Relaxed point defects in ZnSiP2 (I-42d)

Each is one defect in a periodic cell, named by the atoms that it adds and removes. Nearby atoms may have rearranged, and its site needn't be the most stable one. Unless it was free, the lattice is the bulk crystal's, which may come from another functional.

One P vacancy (P23Si12Zn12, charge +3), loosely relaxed in r2SCAN+rVV10:
47
Lattice="2.6816 -8.0449 -5.2204 2.6816 8.0449 -5.2204 8.0449 -2.6816 5.2204" pbc="T T T"
Zn 5.394 -2.731 -7.878
Zn 5.085 2.898 -7.601
Si 8.273 -0.343 -7.507
P 4.052 1.169 -6.553
P 3.93 -4.084 -6.535
P 6.661 -1.342 -6.47
Si 5.587 -5.036 -5.546
Zn 2.713 2.654 -5.262
Zn 8.12 -2.767 -5.179
Si 5.386 0.006 -5.176
Si 10.733 0.005 -5.171
Zn 8.044 2.692 -5.196
Si 5.345 5.345 -5.219
P 6.581 -4.068 -3.866
P 11.969 -4.078 -3.877
P 9.484 -1.352 -3.901
P 4.094 -1.312 -3.915
P 6.668 1.325 -3.916
P 4.125 3.985 -3.937
Si 5.415 2.674 -2.656
Zn 8.083 -5.407 -2.621
Si 10.707 -2.715 -2.619
Si 5.332 -2.644 -2.626
Zn 2.659 0.038 -2.644
Zn 8.065 -0.012 -2.589
P 4.035 1.439 -1.351
P 9.389 -9.237 -1.297
P 6.709 -6.789 -1.281
P 4.041 -3.932 -1.302
P 9.34 -3.925 -1.322
P 1.373 -1.398 -1.31
P 6.68 -1.414 -1.321
P 9.421 1.423 -1.319
P 6.735 3.917 -1.329
Zn 10.464 5.157 -0.214
Zn 10.702 -5.274 0.002
Si 8.013 -2.665 -0.022
Zn 5.391 0.04 -0.012
Si 8.061 2.647 -0.025
P 9.29 -6.631 1.278
P 6.769 -3.989 1.296
P 3.91 -1.286 1.253
P 9.307 -1.339 1.254
P 6.798 1.339 1.284
Si 8.051 -0.027 2.538
Si 8.028 -5.317 2.606
Zn 5.37 -2.648 2.617

One P vacancy (P23Si12Zn12, charge -3), loosely relaxed in r2SCAN+rVV10:
47
Lattice="2.6816 -8.0449 -5.2204 2.6816 8.0449 -5.2204 8.0449 -2.6816 5.2204" pbc="T T T"
Zn 5.357 -2.598 -7.868
Si 7.925 0.068 -7.693
P 4.001 -3.991 -6.571
P 4.171 1.271 -6.647
P 6.703 -1.315 -6.409
Zn 2.756 2.645 -5.306
Zn 13.312 -2.624 -5.199
Si 5.318 -0.007 -5.212
Si 5.242 -5.249 -5.144
Zn 8.086 -2.674 -5.122
P 11.908 -4.01 -3.959
P 6.624 -3.959 -3.865
P 4.074 -1.311 -3.857
P 9.519 -1.314 -3.875
P 6.586 1.357 -3.9
P 4.088 4.046 -3.934
Zn 3.907 -6.662 -3.819
Si 5.338 -2.666 -2.553
Si 10.754 -2.666 -2.565
Zn 2.638 0.047 -2.553
Zn 8.038 0.022 -2.599
Si 5.314 2.698 -2.603
Zn 7.973 -5.369 -2.544
P 9.331 -9.257 -1.357
P 3.952 -3.948 -1.378
P 9.355 -3.898 -1.272
P 1.265 -1.392 -1.273
P 6.671 -1.375 -1.263
P 3.94 1.535 -1.25
P 9.38 1.456 -1.299
P 6.683 3.947 -1.308
P 6.71 -6.836 -1.198
Zn 5.322 -5.317 -0.023
Si 2.671 -2.667 -0.042
Si 8.015 -2.64 0.024
Zn 5.253 0.028 0.035
Si 7.992 2.679 0.012
Si 8.115 -7.991 0.075
Zn 10.664 -5.362 0.069
P 6.773 -3.996 1.317
P 3.804 -1.278 1.332
P 9.294 -1.283 1.299
P 6.726 1.345 1.314
P 9.391 -6.777 1.45
Si 8.077 -5.376 2.575
Zn 5.295 -2.621 2.565
Si 8.024 0.053 2.619

One P vacancy (P23Si12Zn12, charge +1), relaxed in r2SCAN+rVV10:
47
Lattice="2.6816 -8.0449 -5.2204 2.6816 8.0449 -5.2204 8.0449 -2.6816 5.2204" pbc="T T T"
Zn 5.396 -2.729 -7.745
Zn 5.156 2.857 -7.679
P 6.719 -1.165 -6.595
P 4.053 -4.202 -6.455
P 4.02 1.228 -6.543
Zn 2.727 -2.678 -5.258
Zn 8.045 -2.676 -5.287
Si 5.382 0.007 -5.227
Zn 2.694 2.691 -5.212
Zn 8.049 2.673 -5.205
Si 5.374 5.356 -5.203
Si 5.341 -5.513 -5.088
P 6.606 -4.036 -3.949
P 4.127 -1.339 -3.934
P 9.465 -1.343 -3.95
P 6.617 1.34 -3.903
P 4.117 4.019 -3.898
P 11.983 -4.08 -3.847
Si 5.346 -7.928 -2.74
Zn 8.069 -5.334 -2.627
Si 5.387 -2.679 -2.643
Si 10.712 -2.681 -2.634
Zn 2.722 0.015 -2.625
Zn 8.063 0.004 -2.62
Si 5.355 2.667 -2.593
P 6.692 -6.755 -1.352
P 9.388 -9.268 -1.295
P 4.049 -3.932 -1.317
P 9.404 -3.93 -1.313
P 1.382 -1.427 -1.314
P 6.739 -1.447 -1.331
P 4.03 1.402 -1.265
P 9.403 1.433 -1.311
P 6.717 3.921 -1.311
Zn 10.534 5.181 -0.149
Si 8.012 -8.032 -0.026
Si 8.061 -2.683 -0.007
Zn 5.413 -0.029 -0.027
Si 8.049 2.659 0.002
P 9.281 -6.659 1.244
P 6.779 -3.996 1.298
P 3.934 -1.304 1.283
P 9.318 -1.346 1.301
P 6.804 1.326 1.31
Si 8.032 -5.335 2.601
Zn 5.35 -2.661 2.613
Si 8.079 -0.007 2.607

One P vacancy (P23Si12Zn12, charge -1), loosely relaxed in r2SCAN+rVV10:
47
Lattice="2.6816 -8.0449 -5.2204 2.6816 8.0449 -5.2204 8.0449 -2.6816 5.2204" pbc="T T T"
Zn 5.347 -2.601 -7.937
Si 7.783 -0.018 -7.922
Zn 5.154 2.77 -7.664
P 4.014 -4.03 -6.686
P 6.692 -1.358 -6.469
P 3.996 1.154 -6.514
Si 5.133 -5.478 -5.387
Zn 7.992 -2.812 -5.18
Si 5.371 -0.079 -5.217
Si 10.693 -0.041 -5.232
Zn 8.1 2.613 -5.222
Zn 2.695 2.673 -5.203
Zn 3.568 -7.375 -4.891
P 6.466 -4.193 -3.98
P 12.052 -3.881 -4.04
P 4.082 -1.391 -3.934
P 9.437 -1.388 -3.914
P 6.618 1.309 -3.934
P 4.145 4.03 -3.937
Si 5.351 -2.757 -2.674
Si 10.712 -2.751 -2.664
Zn 2.687 -0.013 -2.651
Zn 7.958 -5.432 -2.641
Zn 8.044 -0.014 -2.603
Si 5.389 2.675 -2.637
P 6.636 -6.902 -1.373
P 9.327 -3.97 -1.355
P 4.007 1.455 -1.382
P 4.049 -3.983 -1.307
P 6.661 -1.47 -1.336
P 9.407 1.44 -1.304
P 6.734 3.921 -1.311
P 1.392 -1.344 -1.19
P 9.553 -9.297 -1.14
Zn 10.716 -5.385 -0.07
Si 2.743 -2.675 0.013
Si 8.027 -2.693 -0.027
Zn 5.299 0.004 -0.044
Si 8.091 2.712 0.02
P 6.767 1.344 1.248
P 9.274 -6.683 1.29
P 6.784 -4.008 1.322
P 9.267 -1.341 1.288
P 3.935 -1.32 1.371
Si 7.996 0.028 2.585
Si 8.069 -5.282 2.678
Zn 5.44 -2.625 2.714

One P vacancy (P23Si12Zn12, charge -2, atomic moments summing to 0.5 μB), loosely relaxed in r2SCAN+rVV10:
47
Lattice="2.6816 -8.0449 -5.2204 2.6816 8.0449 -5.2204 8.0449 -2.6816 5.2204" pbc="T T T"
Zn 5.38 -2.605 -7.868
Si 7.921 0.001 -7.691
P 4.18 1.273 -6.659
P 3.99 -3.972 -6.595
P 6.701 -1.339 -6.388
Zn 2.766 2.654 -5.315
Si 5.202 -5.246 -5.195
Zn 13.304 -2.668 -5.247
Si 5.319 -0.007 -5.21
Zn 8.07 -2.712 -5.102
P 6.576 -4.001 -3.865
P 11.927 -3.996 -3.927
P 4.067 -1.309 -3.868
P 9.496 -1.321 -3.872
P 6.581 1.356 -3.894
P 4.097 4.043 -3.932
Zn 3.909 -6.587 -3.725
Zn 7.976 -5.37 -2.556
Si 5.325 -2.665 -2.562
Si 10.74 -2.654 -2.555
Zn 8.026 0.023 -2.595
Zn 2.645 0.052 -2.573
Si 5.319 2.702 -2.595
P 3.945 -3.958 -1.39
P 9.36 -9.223 -1.318
P 9.344 -3.898 -1.276
P 1.31 -1.399 -1.273
P 6.657 -1.377 -1.267
P 3.929 1.532 -1.257
P 9.387 1.459 -1.305
P 6.691 3.95 -1.295
P 6.681 -6.826 -1.228
Zn 5.309 -5.317 -0.017
Si 2.696 -2.681 -0.023
Si 8.01 -2.633 0.02
Zn 5.26 0.047 0.026
Si 8.018 2.687 0.005
Si 8.076 -7.978 0.081
Zn 10.66 -5.355 0.061
P 6.776 -3.996 1.316
P 3.845 -1.289 1.348
P 9.298 -1.28 1.287
P 6.741 1.365 1.304
P 9.383 -6.775 1.431
Si 8.075 -5.366 2.582
Zn 5.332 -2.635 2.603
Si 8.035 0.066 2.599

One Zn vacancy (P24Si12Zn11, charge -2), loosely relaxed in r2SCAN+rVV10:
47
Lattice="2.6816 -8.0449 -5.2204 2.6816 8.0449 -5.2204 8.0449 -2.6816 5.2204" pbc="T T T"
Zn 5.316 -2.63 -7.9
P 6.699 -1.236 -6.552
P 4.036 -4.107 -6.548
P 4.013 1.239 -6.544
Si 5.329 -5.386 -5.197
Zn 2.681 -2.7 -5.219
Zn 8.048 -2.664 -5.24
Si 5.351 -0.004 -5.233
P 4.057 -6.814 -4.053
P 12.032 -3.917 -4.034
P 6.618 -4.016 -3.933
P 4.103 -1.34 -3.904
P 9.477 -1.335 -3.918
P 6.608 1.336 -3.914
P 4.119 4.019 -3.917
Si 5.343 -8.006 -2.672
Zn 2.735 -5.431 -2.681
Si 10.745 -2.728 -2.662
Zn 8.034 -5.37 -2.607
Si 5.365 -2.697 -2.618
Zn 8.057 0.003 -2.602
Si 5.362 2.681 -2.606
Zn 2.623 -0.045 -2.549
P 6.696 -6.808 -1.306
P 4.031 -3.957 -1.316
P 9.383 -3.929 -1.306
P 6.706 -1.444 -1.302
P 4.01 1.436 -1.305
P 9.381 1.441 -1.296
P 6.72 3.93 -1.308
P 9.486 -9.34 -1.187
P 1.265 -1.4 -1.186
Si 8.073 -8.069 -0.039
Zn 5.385 -5.362 0.016
Si 2.671 -2.677 -0.032
Si 8.048 -2.69 0.016
Zn 5.352 -0.002 0.008
Zn 10.721 -0.011 0.006
Si 8.067 2.713 0.042
P 9.297 -6.72 1.31
P 6.812 -4.03 1.335
P 3.946 -1.362 1.319
P 9.285 -1.337 1.327
P 6.794 1.34 1.303
Si 8.102 -5.358 2.653
Zn 5.429 -2.629 2.675
Si 7.996 -0.018 2.653

One Zn vacancy (P24Si12Zn11, charge -1, atomic moments summing to 0.5 μB), loosely relaxed in r2SCAN+rVV10:
47
Lattice="2.6816 -8.0449 -5.2204 2.6816 8.0449 -5.2204 8.0449 -2.6816 5.2204" pbc="T T T"
Zn 5.327 -2.615 -7.904
P 4.045 -4.086 -6.548
P 6.693 -1.234 -6.545
P 4.018 1.238 -6.54
Si 5.347 -5.372 -5.198
Zn 2.679 -2.699 -5.214
Zn 8.041 -2.672 -5.238
Si 5.347 -0.002 -5.221
Si 10.732 -0.012 -5.206
Zn 8.069 2.675 -5.2
P 4.056 -6.8 -4.073
P 12.034 -3.888 -4.059
P 6.621 -4.014 -3.921
P 4.098 -1.346 -3.904
P 9.459 -1.343 -3.909
P 6.614 1.335 -3.917
P 4.113 4.022 -3.919
Si 5.333 -8.009 -2.66
Zn 2.73 -5.433 -2.665
Si 10.743 -2.721 -2.65
Zn 8.047 -5.361 -2.604
Si 5.361 -2.694 -2.612
Zn 2.635 -0.034 -2.559
Zn 8.04 0.001 -2.594
Si 5.357 2.673 -2.612
Zn 8.085 5.347 -2.571
P 6.713 -6.807 -1.318
P 4.034 -3.966 -1.316
P 9.391 -3.933 -1.303
P 6.7 -1.443 -1.297
P 4.014 1.435 -1.304
P 9.381 1.432 -1.3
P 6.701 3.914 -1.298
P 9.407 -9.321 -1.249
P 1.281 -1.39 -1.2
Si 2.674 -2.684 -0.015
Si 8.051 -2.687 0.008
Zn 5.356 0.002 0.008
Zn 10.726 -0.008 -0.002
Si 8.078 2.702 0.043
P 9.309 -6.718 1.324
P 6.828 -4.043 1.323
P 3.949 -1.352 1.322
P 9.299 -1.342 1.315
P 6.794 1.335 1.313
Si 8.04 -0.013 2.647
Si 8.1 -5.363 2.661

One Si vacancy (P24Si11Zn12, charge -4), relaxed in r2SCAN+rVV10:
47
Lattice="2.6816 -8.0449 -5.2204 2.6816 8.0449 -5.2204 8.0449 -2.6816 5.2204" pbc="T T T"
Zn 5.371 -0.004 -10.395
Zn 5.461 -2.575 -7.806
Si 8.039 -0.125 -7.812
Zn 5.276 2.579 -7.765
P 4.045 -4.085 -6.536
P 6.642 -1.095 -6.49
P 4.053 1.125 -6.446
Zn 7.935 -2.586 -5.306
Zn 2.754 2.629 -5.291
Si 5.369 -5.378 -5.234
Si 10.686 0.001 -5.224
Si 5.384 5.313 -5.236
Zn 2.745 -2.624 -5.128
Zn 7.974 2.57 -5.103
P 4.248 -1.298 -3.987
P 9.405 -1.323 -3.951
P 6.46 1.254 -3.973
P 4.153 -6.721 -3.896
P 6.583 -4.012 -3.919
P 11.931 -3.98 -3.874
P 4.128 4.017 -3.906
Zn 2.772 -0.088 -2.681
Zn 7.969 0.099 -2.67
Si 5.475 2.659 -2.657
Zn 8.024 -5.345 -2.61
Si 5.239 -2.682 -2.644
Si 10.719 -2.536 -2.569
Si 10.738 2.666 -2.594
Zn 8.043 5.342 -2.614
P 9.391 -9.291 -1.304
P 6.694 -6.804 -1.33
P 4.029 -4.022 -1.279
P 9.399 -3.926 -1.317
P 6.706 -1.469 -1.348
P 1.353 -1.428 -1.291
P 9.385 1.437 -1.279
P 4.042 1.455 -1.339
P 6.676 3.979 -1.255
Zn 5.4 0.007 -0.058
Si 8.041 -2.689 -0.023
Si 8.055 2.734 -0.006
P 3.987 -1.35 1.238
P 9.286 -6.712 1.29
P 6.814 -4.047 1.303
P 9.302 -1.35 1.302
P 6.819 1.353 1.299
Si 8.076 0 2.611

One Si vacancy (P24Si11Zn12, charge -3, atomic moments summing to 0.5 μB), relaxed in r2SCAN+rVV10:
47
Lattice="2.6816 -8.0449 -5.2204 2.6816 8.0449 -5.2204 8.0449 -2.6816 5.2204" pbc="T T T"
Zn 5.373 0.003 -10.409
Zn 5.408 -2.635 -7.84
Si 8.025 -0.066 -7.829
Zn 5.316 2.638 -7.81
P 4.034 -4.091 -6.53
P 6.591 -1.122 -6.546
P 4.119 1.131 -6.525
Si 5.383 -5.366 -5.246
Zn 7.918 -2.567 -5.244
Si 10.695 0.005 -5.227
Zn 2.78 2.593 -5.247
Si 5.373 5.325 -5.234
Zn 2.745 -2.633 -5.117
Zn 7.973 2.599 -5.088
P 4.249 -1.297 -3.992
P 6.469 1.268 -3.968
P 4.145 -6.695 -3.919
P 6.582 -4.01 -3.905
P 11.942 -4.007 -3.91
P 9.429 -1.311 -3.925
P 4.136 4.007 -3.904
Zn 2.782 -0.091 -2.671
Zn 7.963 0.093 -2.657
Zn 8.028 -5.351 -2.607
Si 5.24 -2.671 -2.638
Si 10.734 -2.605 -2.599
Si 5.475 2.658 -2.643
Si 10.729 2.672 -2.587
Zn 8.042 5.35 -2.607
P 9.391 -9.288 -1.306
P 6.681 -6.791 -1.311
P 4.031 -4.002 -1.271
P 9.406 -3.937 -1.312
P 6.703 -1.47 -1.337
P 1.351 -1.424 -1.293
P 9.395 1.409 -1.276
P 4.047 1.451 -1.334
P 6.669 3.996 -1.25
Si 8.047 -2.69 -0.021
Zn 5.39 -0.001 -0.046
Si 8.041 2.708 -0.012
P 9.275 -6.699 1.294
P 6.811 -4.035 1.31
P 9.311 -1.365 1.308
P 3.96 -1.346 1.265
P 6.811 1.341 1.304
Si 8.079 -0.004 2.608

One interstitial P atom (P25Si12Zn12, charge +1), loosely relaxed in r2SCAN+rVV10:
49
Lattice="2.6816 -8.0449 -5.2204 2.6816 8.0449 -5.2204 8.0449 -2.6816 5.2204" pbc="T T T"
Zn 5.326 -2.744 -7.844
Si 8.039 0.003 -7.826
P 4.188 1.083 -6.675
P 3.956 -4.122 -6.522
P 6.726 -1.312 -6.549
Si 5.331 -5.355 -5.248
Zn 8.005 -2.674 -5.196
Zn 13.375 -2.678 -5.196
Si 5.413 -0.084 -5.244
Si 10.658 -0.003 -5.164
Zn 3.682 2.668 -5.244
Zn 8.002 2.67 -5.206
P 4.061 -1.332 -3.954
P 4.123 -6.715 -3.942
P 6.567 -4.01 -3.934
P 11.959 -4.031 -3.885
P 9.427 -1.356 -3.869
P 6.595 1.321 -3.926
P 4.42 4.233 -3.798
Zn 2.742 -5.342 -2.667
Si 5.302 -2.685 -2.659
Zn 2.64 0.052 -2.688
Zn 7.927 -5.357 -2.592
Si 10.659 -2.722 -2.606
Zn 7.93 -0.093 -2.642
Si 10.726 2.644 -2.564
Si 5.455 2.708 -2.567
Zn 8.015 5.407 -2.587
P 3.984 1.488 -1.386
P 6.657 -6.801 -1.26
P 9.316 -3.961 -1.295
P 4.019 -3.915 -1.306
P 6.601 -1.457 -1.311
P 1.333 -1.404 -1.296
P 9.096 1.471 -1.333
P 6.686 4.012 -1.254
P 9.31 -9.289 -1.226
Si 7.887 -2.776 -0.051
Zn 5.342 0.104 -0.063
Zn 10.673 -5.377 0.01
Si 2.819 -2.538 -0.015
Si 7.922 2.763 0.071
P 9.662 0.55 0.555
P 9.266 -6.722 1.343
P 9.019 -1.394 1.303
P 4.026 -1.215 1.303
P 6.674 1.395 1.326
P 6.72 -4.073 1.381
Si 7.881 0.036 2.658

One interstitial P atom (P25Si12Zn12, charge +3), loosely relaxed in r2SCAN+rVV10:
49
Lattice="2.6816 -8.0449 -5.2204 2.6816 8.0449 -5.2204 8.0449 -2.6816 5.2204" pbc="T T T"
P 4.773 1.506 -8.883
Zn 5.42 -2.698 -7.86
Si 8.108 -0.047 -7.73
Zn 5.074 3.279 -7.249
P 4.048 -4.1 -6.582
P 4.054 1.132 -6.596
P 6.746 -1.308 -6.521
Si 5.396 -5.306 -5.299
Zn 2.757 -2.681 -5.257
Zn 8.079 -2.755 -5.229
Si 5.469 -0.043 -5.21
Zn 2.736 2.74 -5.249
Zn 8.142 2.653 -5.144
P 4.22 -6.844 -4.013
P 6.625 -4.051 -3.911
P 11.989 -4.084 -3.933
P 9.482 -1.368 -3.945
P 4.141 -1.333 -3.948
P 6.656 1.344 -3.92
P 4.18 4.033 -3.94
Si 10.648 -2.786 -2.663
Si 5.431 -2.637 -2.651
Zn 2.746 0.028 -2.659
Zn 8.066 -5.397 -2.645
Zn 8.089 -0.007 -2.644
Si 5.391 2.67 -2.623
P 9.486 -9.306 -1.354
P 1.494 -1.49 -1.369
P 6.749 -6.784 -1.284
P 9.37 -3.991 -1.3
P 6.762 -1.409 -1.326
P 4.044 1.424 -1.317
P 9.424 1.421 -1.348
P 6.74 3.916 -1.334
P 4.209 -3.816 -1.164
Si 8.067 -8.108 -0.054
Si 8.056 2.641 -0.055
Si 8.084 -2.67 -0.028
Zn 5.414 0.016 -0.032
Si 2.786 -2.618 0.091
P 9.294 -6.674 1.245
P 9.386 -1.344 1.237
P 6.86 -3.992 1.321
P 6.825 1.336 1.28
P 4.014 -1.26 1.353
Si 8.121 0.003 2.524
Si 8.065 -5.336 2.623
Zn 5.394 -2.691 2.626
Zn 8.083 -2.902 5.042

One interstitial P atom (P25Si12Zn12, charge -1), loosely relaxed in r2SCAN+rVV10:
49
Lattice="2.6816 -8.0449 -5.2204 2.6816 8.0449 -5.2204 8.0449 -2.6816 5.2204" pbc="T T T"
Zn 5.362 0.021 -10.418
Zn 5.403 -2.718 -7.792
Zn 5.281 2.75 -7.718
P 4.049 -4.118 -6.476
P 6.735 -1.262 -6.53
P 4.004 1.241 -6.483
Zn 8.026 -2.74 -5.217
Si 5.407 0.002 -5.243
Zn 2.694 2.692 -5.192
Si 5.332 5.38 -5.17
Si 5.154 -5.157 -4.859
P 6.812 1.354 -4.112
P 4.106 -1.334 -3.985
P 12.025 -4.04 -3.893
P 9.502 -1.361 -3.937
P 4.141 3.988 -3.885
P 3.97 -6.676 -3.768
P 6.492 -3.775 -3.707
Si 5.525 2.578 -2.764
Zn 8.017 -5.302 -2.707
Zn 2.585 -0.082 -2.723
Zn 8.087 0.014 -2.65
Si 5.355 -8.009 -2.605
Si 10.757 -2.689 -2.618
Si 5.309 -2.459 -2.467
P 4.408 0.962 -1.806
P 6.78 -6.784 -1.38
P 9.404 -9.287 -1.3
P 9.398 -3.929 -1.329
P 4.008 -3.837 -1.266
P 1.333 -1.419 -1.287
P 9.415 1.435 -1.309
P 6.745 3.903 -1.338
P 6.784 -1.338 -1.218
Zn 10.722 -5.367 -0.057
Zn 5.478 -5.298 -0.147
P 4.413 2.201 -0.096
Si 8.059 -8.032 -0.009
Si 8.092 -2.681 -0.023
Si 8.086 2.68 0.002
Zn 5.46 -0.043 0.176
P 9.302 -6.67 1.302
P 6.812 -3.991 1.279
P 3.907 -1.321 1.327
P 9.306 -1.321 1.306
P 6.907 1.36 1.385
Si 8.041 -5.338 2.601
Zn 5.377 -2.678 2.611
Si 8.12 -0.005 2.655

One interstitial P atom (P25Si12Zn12, charge -3), loosely relaxed in r2SCAN+rVV10:
49
Lattice="2.6816 -8.0449 -5.2204 2.6816 8.0449 -5.2204 8.0449 -2.6816 5.2204" pbc="T T T"
Zn 5.356 -2.704 -7.873
Si 8.023 -0.022 -7.848
P 4.05 -4.152 -6.583
P 4.051 1.227 -6.602
P 6.704 -1.281 -6.532
Zn 2.866 2.924 -5.537
Si 5.383 0.02 -5.251
Si 5.346 -5.356 -5.225
Zn 8.084 -2.738 -5.23
Si 10.678 0.014 -5.243
Zn 7.97 2.747 -5.201
Si 5.341 5.354 -5.218
P 4.087 -6.741 -3.958
P 11.931 -4.12 -3.967
P 4.121 -1.358 -4.003
P 6.561 -3.977 -3.891
P 9.461 -1.329 -3.901
P 6.603 1.359 -3.914
P 4.15 3.994 -3.9
P 9.204 -6.506 -3.537
Zn 2.676 -5.33 -2.693
Si 10.724 -2.722 -2.671
Si 5.336 -2.609 -2.625
Zn 8.121 0.104 -2.57
Si 5.389 2.678 -2.559
Zn 8.068 5.272 -2.585
Zn 7.836 -5.163 -2.367
Zn 3.047 -0.113 -2.434
P 9.557 1.722 -1.583
P 9.329 -9.278 -1.305
P 3.989 -3.899 -1.348
P 1.416 -1.405 -1.348
P 6.666 -1.304 -1.312
P 6.573 -6.797 -1.238
P 9.338 -3.75 -1.243
P 4.128 1.463 -1.176
P 6.777 3.825 -1.239
Zn 10.739 -5.323 -0.191
Zn 10.66 5.306 -0.062
Si 8.114 -2.376 0.092
Si 8.009 2.337 0.09
Zn 5.422 0.084 0.212
P 8.768 0.01 0.454
P 9.367 -6.653 1.132
P 6.807 -3.922 1.132
P 3.94 -1.373 1.332
P 9.196 -1.878 1.975
Si 8.186 -5.191 2.341
Si 7.988 0.008 2.562

One interstitial P atom (P25Si12Zn12, charge +2, atomic moments summing to 0.5 μB), loosely relaxed in r2SCAN+rVV10:
49
Lattice="2.6816 -8.0449 -5.2204 2.6816 8.0449 -5.2204 8.0449 -2.6816 5.2204" pbc="T T T"
P 4.914 1.535 -8.58
Zn 5.4 -2.744 -7.829
Si 8.132 -0.116 -7.729
P 4.078 1.09 -6.571
P 4.033 -4.147 -6.523
P 6.753 -1.354 -6.502
Zn 2.766 -2.62 -5.292
Zn 2.77 2.709 -5.294
Si 5.388 -5.351 -5.227
Zn 8.099 -2.77 -5.196
Si 5.48 -0.071 -5.197
Si 10.783 -0.077 -5.238
Zn 8.134 2.622 -5.184
P 4.264 -6.968 -3.981
P 6.633 -4.059 -3.881
P 11.992 -4.131 -3.925
P 9.514 -1.375 -3.922
P 4.162 -1.343 -3.917
P 6.656 1.339 -3.919
P 4.159 4.003 -3.937
Si 10.689 -2.8 -2.658
Zn 8.114 0.01 -2.651
Zn 8.059 -5.43 -2.62
Zn 2.638 -4.355 -2.649
Si 5.468 -2.625 -2.608
Zn 2.731 0.013 -2.637
Si 5.388 2.663 -2.612
Zn 8.033 5.375 -2.593
P 1.428 -1.471 -1.366
P 9.459 -9.328 -1.345
P 6.754 -6.847 -1.28
P 9.361 -3.975 -1.323
P 6.797 -1.379 -1.325
P 4.039 1.416 -1.297
P 9.431 1.425 -1.339
P 6.745 3.893 -1.314
P 4.204 -3.827 -1.19
Zn 10.7 5.184 -0.126
Si 8.081 -2.665 -0.019
Zn 5.411 -0.005 -0.024
Si 8.052 2.61 -0.022
Si 2.734 -2.651 0.053
P 9.097 -6.428 1.111
P 9.392 -1.344 1.243
P 6.762 -3.931 1.295
P 3.997 -1.315 1.316
P 6.815 1.302 1.3
Si 7.969 -5.257 2.606
Si 8.104 -0.032 2.554

One interstitial Zn atom (P24Si12Zn13, charge +2), relaxed in r2SCAN+rVV10:
49
Lattice="2.6816 -8.0449 -5.2204 2.6816 8.0449 -5.2204 8.0449 -2.6816 5.2204" pbc="T T T"
Zn 5.379 -0.013 -10.423
Zn 5.365 -2.697 -7.848
Zn 5.347 2.691 -7.821
P 6.688 -1.255 -6.56
P 3.983 -4.071 -6.54
P 4.029 1.233 -6.534
Si 5.241 -5.337 -5.227
Zn 8.037 -2.6 -5.234
Si 5.366 -0.012 -5.239
Si 10.727 0.008 -5.206
Zn 2.702 2.647 -5.226
Zn 8.047 -5.358 -5.083
P 4.086 -6.705 -3.9
P 6.528 -3.983 -3.915
P 12.002 -4.017 -3.906
P 4.125 -1.349 -3.923
P 9.481 -1.344 -3.917
P 6.635 1.319 -3.949
P 4.099 4.029 -3.945
Zn 2.637 -0.081 -2.66
Si 5.367 2.673 -2.726
Si 5.356 -8.038 -2.617
Si 10.73 -2.685 -2.621
Zn 8.061 0.005 -2.631
Zn 8.038 -5.35 -2.492
Si 5.331 -2.631 -2.543
P 9.385 -9.308 -1.263
P 6.695 -6.808 -1.294
P 4.018 -3.937 -1.294
P 9.388 -3.903 -1.291
P 1.333 -1.435 -1.298
P 6.738 -1.414 -1.311
P 9.435 1.392 -1.33
P 3.976 1.464 -1.341
P 6.752 3.895 -1.347
Zn 5.376 -5.35 0.004
Zn 10.702 -5.35 0.016
Si 2.677 -2.681 -0.013
Si 8.036 -2.675 0.022
Zn 5.374 -0.066 0.001
Si 8.171 2.654 -0.018
P 9.305 -6.7 1.307
P 6.789 -4.024 1.316
P 3.917 -1.333 1.304
P 9.302 -1.333 1.317
P 6.881 1.315 1.308
Si 8.058 -5.367 2.6
Zn 5.415 -2.597 2.56
Si 8.062 -0.057 2.675

One interstitial Zn atom (P24Si12Zn13, charge +1, atomic moments summing to 0.4 μB), loosely relaxed in r2SCAN+rVV10:
49
Lattice="2.6816 -8.0449 -5.2204 2.6816 8.0449 -5.2204 8.0449 -2.6816 5.2204" pbc="T T T"
Zn 5.378 -0.015 -10.419
Zn 5.353 -2.7 -7.83
Zn 5.348 2.699 -7.817
P 4 -4.1 -6.519
P 6.687 -1.252 -6.55
P 4.025 1.239 -6.537
Si 5.274 -5.341 -5.202
Zn 8.042 -2.618 -5.242
Si 5.354 -0.007 -5.238
Zn 2.691 2.655 -5.237
Si 5.351 5.366 -5.218
Zn 8.06 -5.344 -5.085
P 6.634 1.325 -3.957
P 4.085 -6.703 -3.89
P 6.544 -3.982 -3.872
P 11.993 -4.025 -3.906
P 4.104 -1.336 -3.926
P 9.482 -1.348 -3.92
P 4.084 4.029 -3.939
Zn 2.648 -0.063 -2.658
Si 5.368 2.675 -2.723
Si 5.357 -8.038 -2.614
Si 10.727 -2.688 -2.622
Si 5.298 -2.62 -2.561
Zn 8.05 -0.004 -2.629
Zn 8.049 -5.362 -2.499
P 6.768 3.919 -1.381
P 9.395 -9.314 -1.271
P 6.696 -6.808 -1.29
P 4.007 -3.92 -1.284
P 9.391 -3.91 -1.295
P 1.338 -1.432 -1.302
P 6.716 -1.418 -1.309
P 9.416 1.402 -1.331
P 3.981 1.455 -1.349
Si 8.049 -8.045 0.004
Zn 10.71 -5.357 0.006
Zn 5.372 -5.344 -0.005
Si 8.051 -2.672 0.003
Zn 5.373 -0.045 0.002
Si 8.133 2.651 -0.009
P 9.301 -6.7 1.302
P 6.806 -4.02 1.296
P 9.323 -1.352 1.309
P 3.918 -1.326 1.307
P 6.866 1.308 1.35
Zn 5.423 -2.61 2.543
Si 8.057 -5.362 2.596
Si 8.099 -0.081 2.662
